Relaxed structures: Ibam Ba2ZnAs2(110) on P-3m1 La2O3(0001)

2 cells of Ba2ZnAs2(110) on 8 of La2O3(0001), with [001] along [1-100]; the film is strained by +4.0% and +3.9% in the plane and −2.5% along its normal. The learned potential PET-MAD placed the film on the substrate, for up to three pairs of terminations. DFT then relaxed up to 6 Å on each side of the interface, with the rest of the substrate held and the rest of the film rigid, and the same atoms of each slab alone.

The interface (32 As, 32 Ba, 48 La, 72 O and 16 Zn atoms), relaxed in r2SCAN+rVV10:
200
Lattice="0 6.7967 0 -15.6964 0 0 0 0 56" pbc="T T F"
O -11.774 2.262 7.404
O -7.849 2.262 7.404
O -3.925 2.262 7.404
O -0.001 2.262 7.404
O -13.736 5.66 7.404
O -9.812 5.66 7.404
O -5.888 5.66 7.404
O -1.963 5.66 7.404
La -13.737 1.127 8.032
La -9.813 1.127 8.032
La -5.889 1.127 8.032
La -1.965 1.127 8.032
La -11.775 4.525 8.032
La -7.851 4.525 8.032
La -3.927 4.525 8.032
La -0.003 4.525 8.032
O -15.694 0.007 9.567
O -11.77 0.007 9.567
O -7.846 0.007 9.567
O -3.921 0.007 9.567
O -13.732 3.405 9.567
O -9.808 3.405 9.567
O -5.883 3.405 9.567
O -1.959 3.405 9.567
La -11.775 2.263 11.061
La -7.851 2.263 11.061
La -3.927 2.263 11.061
La -0.003 2.263 11.061
La -13.737 5.662 11.061
La -9.813 5.662 11.061
La -5.889 5.662 11.061
La -1.965 5.662 11.061
O -13.732 1.134 11.734
O -9.808 1.134 11.734
O -5.884 1.134 11.734
O -1.96 1.134 11.734
O -15.694 4.532 11.734
O -11.77 4.532 11.734
O -7.846 4.532 11.734
O -3.922 4.532 11.734
O -11.772 2.266 13.5
O -7.848 2.266 13.5
O -3.924 2.266 13.5
O 0 2.266 13.5
O -13.734 5.664 13.5
O -9.81 5.664 13.5
O -5.886 5.664 13.5
O -1.962 5.664 13.5
La -13.734 1.133 14.158
La -9.81 1.133 14.158
La -5.886 1.133 14.158
La -1.962 1.133 14.158
La -11.772 4.531 14.158
La -7.848 4.531 14.158
La -3.924 4.531 14.158
La 0 4.531 14.158
O -11.772 0 15.649
O -7.848 0 15.649
O -3.924 0 15.649
O 0 0 15.649
O -13.734 3.398 15.649
O -9.81 3.398 15.649
O -5.886 3.398 15.649
O -1.962 3.398 15.649
La -11.772 2.266 17.14
La -7.848 2.266 17.14
La -3.924 2.266 17.14
La 0 2.266 17.14
La -13.734 5.664 17.14
La -9.81 5.664 17.14
La -5.886 5.664 17.14
La -1.962 5.664 17.14
O -13.734 1.133 17.798
O -9.81 1.133 17.798
O -5.886 1.133 17.798
O -1.962 1.133 17.798
O -11.772 4.531 17.798
O -7.848 4.531 17.798
O -3.924 4.531 17.798
O 0 4.531 17.798
O -15.694 2.257 19.528
O -9.834 5.633 19.518
O -7.785 2.181 19.604
O -3.944 2.352 19.625
O -1.957 5.647 19.562
O -13.712 5.679 19.558
O -5.911 5.71 19.611
O -11.815 2.237 19.844
La -9.733 1.062 20.211
La -1.986 1.149 20.245
La -13.889 1.087 20.259
La -5.77 1.129 20.334
La -15.68 4.511 20.252
La -7.884 4.487 20.254
La -11.772 4.61 20.255
La -3.941 4.643 20.264
O -3.76 0.05 21.457
O -9.603 3.238 21.64
O -0.054 6.756 21.663
O -13.995 3.525 21.812
O -11.687 6.606 21.797
O -1.759 3.441 21.91
O -6.109 3.623 21.865
O -8.134 6.564 21.939
La -11.809 2.195 22.635
La -1.872 5.771 23.054
La -7.96 2.236 23.176
O -5.867 1.061 23.348
La -6.171 5.554 23.338
La -3.939 2.443 23.438
La -13.646 5.663 23.427
La -0.012 2.438 23.507
O -13.701 1.221 23.619
O -11.746 4.247 23.608
La -9.946 5.732 23.56
O -3.929 4.815 23.677
O -10.001 1.293 23.944
O -2.026 1.117 23.98
O -8.069 4.344 24.272
O -0.022 4.751 24.253
Ba -11.833 2.411 25.91
Ba -3.955 6.395 26.031
As -12.186 5.95 26.346
As -4.592 2.852 26.386
Ba -7.85 3.533 26.845
Ba -15.536 5.45 26.929
As -14.633 2.523 27.635
As -6.742 6.251 27.685
Zn -13.205 0.598 28.185
Zn -5.585 1.502 28.21
Zn -12.619 4.35 28.265
Zn -4.804 4.424 28.321
As -10.592 2.848 28.808
As -2.66 5.83 28.799
Ba -2.164 2.491 29.087
Ba -10.024 6.291 29.111
As -13.342 5.957 30.134
As -5.488 2.838 30.2
Ba -13.371 2.718 30.869
Ba -5.523 6.116 30.869
Ba -8.59 2.682 31.51
Ba -0.742 6.08 31.51
As -0.857 2.713 32.307
As -8.705 6.111 32.307
Ba -4.173 2.722 33.217
Ba -12.021 6.12 33.217
As -11.28 2.668 33.643
As -3.431 6.066 33.643
Zn -9.339 0.988 34.189
Zn -1.511 1.01 34.164
Zn -9.359 4.409 34.164
Zn -1.491 4.387 34.189
As -7.418 2.732 34.705
As -15.266 6.131 34.705
Ba -14.526 2.675 35.136
Ba -6.678 6.073 35.136
As -2.151 2.687 36.044
As -9.999 6.085 36.044
Ba -10.11 2.718 36.842
Ba -2.262 6.116 36.842
Ba -5.329 2.682 37.483
Ba -13.177 6.08 37.483
As -13.292 2.713 38.28
As -5.444 6.111 38.28
Ba -0.912 2.722 39.191
Ba -8.76 6.12 39.191
As -8.018 2.668 39.616
As -0.17 6.066 39.616
Zn -13.946 1.01 40.137
Zn -6.098 4.409 40.137
Zn -6.078 0.988 40.162
Zn -13.926 4.387 40.162
As -4.157 2.732 40.678
As -12.005 6.131 40.678
Ba -11.265 2.675 41.109
Ba -3.417 6.073 41.109
As -14.586 2.687 42.017
As -6.738 6.085 42.017
Ba -6.849 2.718 42.815
Ba -14.697 6.116 42.815
Ba -2.068 2.682 43.456
Ba -9.916 6.08 43.456
As -10.016 2.696 44.221
As -2.168 6.094 44.221
Ba -13.446 2.701 45.338
Ba -5.598 6.099 45.338
As -4.8 2.692 45.649
As -12.649 6.091 45.649
Zn -2.853 0.933 46.049
Zn -10.71 1.057 46.041
Zn -10.702 4.332 46.049
Zn -2.862 4.456 46.041
As -0.967 2.696 46.611
As -8.815 6.094 46.611
Ba -8.102 2.681 47.01
Ba -0.254 6.08 47.01
As -11.235 2.696 47.942
As -3.386 6.094 47.942
Ba -3.431 2.703 48.597
Ba -11.279 6.101 48.597

The strained slab of Ibam Ba2ZnAs2(110) alone (32 As, 32 Ba and 16 Zn atoms), relaxed in r2SCAN+rVV10:
80
Lattice="0 6.7967 0 -15.6964 0 0 0 0 36" pbc="T T F"
Ba -11.97 2.678 6.573
Ba -4.117 6.091 6.571
As -4.15 2.713 7.209
As -12.011 6.092 7.205
Ba -15.15 6.047 8.15
Ba -7.287 2.723 8.155
As -14.44 2.694 8.556
As -6.585 6.104 8.554
Zn -12.556 0.926 9.115
Zn -4.687 1.071 9.105
Zn -4.675 4.344 9.122
Zn -12.52 4.454 9.108
As -10.576 2.69 9.513
As -2.724 6.106 9.517
Ba -1.947 2.683 9.818
Ba -9.799 6.106 9.813
As -5.384 2.703 10.954
As -13.233 6.083 10.954
Ba -13.327 2.718 11.704
Ba -5.479 6.117 11.704
Ba -8.546 2.682 12.346
Ba -0.698 6.081 12.346
As -0.813 2.713 13.142
As -8.661 6.112 13.142
Ba -4.129 2.722 14.053
Ba -11.977 6.12 14.053
As -11.236 2.668 14.479
As -3.387 6.067 14.479
Zn -9.295 0.989 15.024
Zn -1.467 1.011 14.999
Zn -9.315 4.409 14.999
Zn -1.447 4.387 15.024
As -7.374 2.733 15.54
As -15.222 6.131 15.54
Ba -14.482 2.675 15.972
Ba -6.634 6.074 15.972
As -2.107 2.687 16.88
As -9.955 6.085 16.88
Ba -10.066 2.718 17.677
Ba -2.218 6.117 17.677
Ba -5.285 2.682 18.319
Ba -13.133 6.081 18.319
As -13.248 2.713 19.115
As -5.4 6.112 19.115
Ba -0.868 2.722 20.026
Ba -8.716 6.12 20.026
As -7.974 2.668 20.452
As -0.126 6.067 20.452
Zn -13.902 1.011 20.972
Zn -6.034 0.989 20.997
Zn -13.882 4.387 20.997
Zn -6.054 4.409 20.972
As -4.113 2.733 21.513
As -11.961 6.131 21.513
Ba -11.221 2.675 21.945
Ba -3.373 6.074 21.945
As -14.542 2.687 22.852
As -6.694 6.085 22.852
Ba -6.805 2.718 23.65
Ba -14.653 6.117 23.65
Ba -2.024 2.682 24.292
Ba -9.872 6.081 24.292
As -9.972 2.696 25.056
As -2.124 6.094 25.056
Ba -13.402 2.702 26.173
Ba -5.554 6.1 26.173
As -4.756 2.693 26.484
As -12.604 6.091 26.484
Zn -2.809 0.934 26.884
Zn -10.666 1.058 26.877
Zn -10.658 4.332 26.884
Zn -2.818 4.456 26.877
As -0.922 2.696 27.446
As -8.771 6.094 27.446
Ba -8.058 2.682 27.846
Ba -0.21 6.08 27.846
As -11.191 2.696 28.778
As -3.342 6.095 28.778
Ba -3.387 2.703 29.432
Ba -11.235 6.102 29.432
